Relaxed structures: F-43m InP(110) on P21/c SrBiO3(010)

2 cells of InP(110) on 1 of SrBiO3(010), with [001] along [100]; the film is strained by +1.9% and +0.9% in the plane and −0.8% along its normal. The learned potential PET-MAD placed the film on the substrate, for up to three pairs of terminations. DFT then relaxed up to 6 Å on each side of the interface, with the rest of the substrate held and the rest of the film rigid, and the same atoms of each slab alone.

The interface (16 Bi, 22 In, 48 O, 22 P and 16 Sr atoms), relaxed in r2SCAN+rVV10:
124
Lattice="5.9366 0 0 0 8.4787 0 0 0 60.48" pbc="T T F"
O 2.196 4.132 7.325
O 2.017 0.178 7.398
O 5.594 2.022 7.983
Sr 3.011 6.359 7.996
Bi 0.302 4.194 8.072
Bi 0.252 0.072 8.38
Sr 3.162 2.161 8.371
O 0.532 6.455 8.439
O 4.297 8.163 9.226
O 4.075 4.813 9.615
O 1.095 3.921 10.089
O 0.988 0.391 10.261
Sr 5.824 6.309 10.938
O 3.486 2.247 10.962
Bi 2.941 4.277 11.24
Bi 2.954 0.021 11.286
O 2.315 6.28 11.547
Sr 0.01 2.209 11.583
O 4.687 4.677 12.428
O 4.83 7.989 12.562
O 1.862 3.75 13.013
O 1.718 0.437 13.147
Sr 3.046 6.366 14.007
O 5.32 2.019 14.062
Bi 0 0 14.317
Bi 0 4.239 14.317
Sr 2.891 2.113 14.627
O 0.617 6.46 14.573
O 4.218 8.042 15.488
O 4.075 4.729 15.622
O 1.107 0.489 16.073
O 1.25 3.802 16.207
O 3.585 2.22 17.122
Sr 5.859 6.352 17.068
Bi 2.968 0 17.378
Bi 2.968 4.239 17.378
O 2.352 6.259 17.633
Sr 0.078 2.127 17.688
O 4.687 4.677 18.548
O 4.83 7.989 18.682
O 1.862 3.75 19.133
O 1.718 0.437 19.267
Sr 3.046 6.366 20.128
O 5.32 2.019 20.183
Bi 0 0 20.438
Bi 0 4.239 20.438
Sr 2.891 2.113 20.748
O 0.617 6.46 20.693
O 4.218 8.042 21.608
O 4.075 4.729 21.743
O 1.107 0.489 22.194
O 1.25 3.802 22.328
O 3.585 2.22 23.243
Sr 5.859 6.352 23.188
Bi 2.968 0 23.498
Bi 2.968 4.239 23.498
Sr 0.078 2.127 23.808
O 2.352 6.259 23.754
O 4.687 4.677 24.669
O 4.83 7.989 24.803
O 1.862 3.75 25.254
O 1.718 0.437 25.388
Sr 3.118 6.322 26.273
O 5.387 1.977 26.412
Bi 0.08 4.241 26.598
Bi 0.05 8.441 26.565
Sr 2.907 2.091 26.801
O 0.665 6.424 26.799
O 4.255 7.982 27.854
O 4.177 4.913 28.082
O 1.299 0.353 28.22
O 1.439 3.816 28.243
O 3.704 2.108 29.148
Sr 0.063 6.339 29.298
Sr 0.153 2.117 29.505
Bi 3.241 0.106 29.71
Bi 3.204 4.129 29.784
O 5.277 4.272 30.595
O 5.205 8.37 30.597
O 2.122 6.374 30.84
P 1.662 2 32.21
P 1.512 6.307 32.333
In 0.174 4.101 32.496
In 0.117 8.468 32.526
In 2.974 2.036 34.377
P 4.473 4.126 34.423
In 3.081 6.274 34.365
P 4.454 8.422 34.462
P 1.522 6.268 36.421
P 1.505 2.04 36.467
In 0.053 4.155 36.478
In 0.069 8.393 36.488
In 3.013 2.034 38.526
P 4.472 4.154 38.525
In 3.013 6.273 38.526
P 4.472 8.393 38.525
P 1.504 2.034 40.591
In 0.045 4.154 40.591
P 1.504 6.274 40.591
In 0.045 8.393 40.591
In 3.013 2.034 42.657
P 4.472 4.154 42.656
In 3.013 6.273 42.657
P 4.472 8.393 42.656
P 1.504 2.034 44.721
In 0.045 4.154 44.722
P 1.504 6.274 44.721
In 0.045 8.393 44.722
In 3.013 2.034 46.787
P 4.472 4.154 46.786
In 3.013 6.273 46.787
P 4.472 8.393 46.786
In 0.064 4.158 48.816
In 0.064 8.398 48.816
P 1.533 2.038 48.874
P 1.533 6.277 48.874
P 4.475 4.158 50.9
P 4.475 8.398 50.9
In 3.029 2.039 50.986
In 3.029 6.278 50.986
In 0.46 4.161 52.533
In 0.459 8.4 52.533
P 1.672 2.039 53.174
P 1.672 6.278 53.174

The strained slab of F-43m InP(110) alone (22 In and 22 P atoms), relaxed in r2SCAN+rVV10:
44
Lattice="5.9366 0 0 0 8.4787 0 0 0 34.56" pbc="T T F"
P 1.674 2.029 6.747
P 1.674 6.269 6.747
In 0.463 4.149 7.399
In 0.463 8.389 7.399
In 3.015 2.027 8.935
In 3.016 6.267 8.935
P 4.471 4.147 9.033
P 4.471 8.387 9.033
P 1.53 2.025 11.061
In 0.061 4.144 11.11
P 1.53 6.264 11.061
In 0.061 8.384 11.11
In 3.01 2.02 13.149
P 4.47 4.14 13.148
In 3.01 6.259 13.149
P 4.47 8.379 13.148
P 1.502 2.02 15.213
In 0.042 4.139 15.214
P 1.501 6.26 15.213
In 0.042 8.379 15.214
In 3.01 2.02 17.279
P 4.47 4.14 17.278
In 3.01 6.259 17.279
P 4.47 8.379 17.278
P 1.502 2.02 19.344
In 0.042 4.139 19.344
P 1.501 6.26 19.344
In 0.042 8.379 19.344
In 3.01 2.02 21.409
P 4.47 4.14 21.409
In 3.01 6.259 21.409
P 4.47 8.379 21.409
In 0.061 4.144 23.439
In 0.061 8.383 23.439
P 1.53 2.024 23.496
P 1.53 6.263 23.496
P 4.473 4.144 25.523
P 4.473 8.383 25.523
In 3.026 2.025 25.608
In 3.026 6.264 25.608
In 0.457 4.146 27.155
In 0.457 8.386 27.155
P 1.669 2.025 27.797
P 1.669 6.264 27.797

The interface (16 Bi, 22 In, 48 O, 22 P and 16 Sr atoms), relaxed in r2SCAN+rVV10:
124
Lattice="5.9366 0 0 0 8.4787 0 0 0 60.48" pbc="T T F"
O 4.599 4.269 7.127
O 1.898 3.98 7.416
Sr 3.134 6.045 7.914
Bi 0.159 0.109 8.361
Bi 0.197 4.249 8.407
Sr 3.337 2.408 8.463
O 0.584 6.333 8.606
O 4.066 8.331 8.664
O 5.718 2.246 8.935
O 4.115 4.814 9.772
O 0.832 0.131 10.367
O 1.094 4.112 10.393
O 3.363 2.263 11.068
Sr 5.891 6.328 11.126
Bi 2.847 0.009 11.393
Bi 2.949 4.298 11.423
Sr 5.91 2.176 11.569
O 2.368 6.308 11.751
O 4.687 4.677 12.562
O 4.83 7.989 12.696
O 1.862 3.75 13.147
O 1.718 0.437 13.281
Sr 3.046 6.366 14.141
O 5.32 2.019 14.196
Bi 0 0 14.451
Bi 0 4.239 14.451
O 0.617 6.46 14.707
Sr 2.891 2.113 14.761
O 4.218 8.042 15.622
O 4.075 4.729 15.756
O 1.107 0.489 16.207
O 1.25 3.802 16.341
Sr 5.859 6.352 17.202
O 3.585 2.22 17.256
Bi 2.968 0 17.512
Bi 2.968 4.239 17.512
Sr 0.078 2.127 17.822
O 2.352 6.259 17.767
O 4.687 4.677 18.682
O 4.83 7.989 18.816
O 1.862 3.75 19.267
O 1.718 0.437 19.402
O 5.32 2.019 20.317
Sr 3.046 6.366 20.262
Bi 0 0 20.572
Bi 0 4.239 20.572
O 0.617 6.46 20.827
Sr 2.891 2.113 20.882
O 4.218 8.042 21.742
O 4.075 4.729 21.877
O 1.107 0.489 22.328
O 1.25 3.802 22.462
Sr 5.859 6.352 23.322
O 3.585 2.22 23.377
Bi 2.968 0 23.632
Bi 2.968 4.239 23.632
Sr 0.078 2.127 23.942
O 2.352 6.259 23.888
O 4.687 4.677 24.803
O 4.83 7.989 24.937
O 1.862 3.75 25.388
O 1.718 0.437 25.522
Sr 3.144 6.416 26.466
Bi 0.075 4.306 26.63
Bi 0.042 8.41 26.71
O 5.385 2.164 26.785
Sr 2.934 2.038 26.97
O 0.85 6.332 27.043
O 4.103 4.824 28.385
O 4.031 7.936 28.385
O 1.242 0.269 28.776
O 1.167 4.006 28.827
Sr 5.795 2.063 29.426
O 3.412 2.163 29.419
Sr 5.909 6.415 29.353
Bi 2.895 4.21 29.947
Bi 2.902 0.062 30.004
O 2.217 6.342 30.599
O 5.272 8.14 31.144
O 0.831 1.5 31.876
P 0.17 0.141 32.339
P 5.813 4.758 32.384
In 1.681 6.583 32.594
In 1.664 3.159 32.871
In 4.636 0.402 34.456
In 4.704 4.687 34.647
P 3.2 6.75 34.621
P 3.226 2.558 34.69
P 0.159 0.406 36.611
In 1.634 2.504 36.706
P 0.245 4.658 36.706
In 1.671 6.798 36.665
In 4.639 0.41 38.732
P 3.179 2.53 38.732
In 4.639 4.65 38.732
P 3.179 6.77 38.732
P 0.211 0.411 40.797
In 1.67 2.53 40.798
P 0.211 4.65 40.797
In 1.67 6.769 40.798
In 4.639 0.41 42.863
P 3.179 2.53 42.862
In 4.639 4.65 42.863
P 3.179 6.77 42.862
P 0.211 0.411 44.927
In 1.67 2.53 44.928
P 0.211 4.65 44.927
In 1.67 6.769 44.928
In 4.639 0.41 46.993
P 3.179 2.53 46.993
In 4.639 4.65 46.993
P 3.179 6.77 46.993
In 1.651 2.535 49.023
In 1.651 6.774 49.023
P 0.182 0.414 49.08
P 0.182 4.654 49.08
P 3.176 2.535 51.107
P 3.176 6.774 51.107
In 4.623 0.415 51.192
In 4.623 4.655 51.192
In 1.255 2.537 52.739
In 1.255 6.777 52.739
P 0.043 0.415 53.381
P 0.043 4.655 53.381
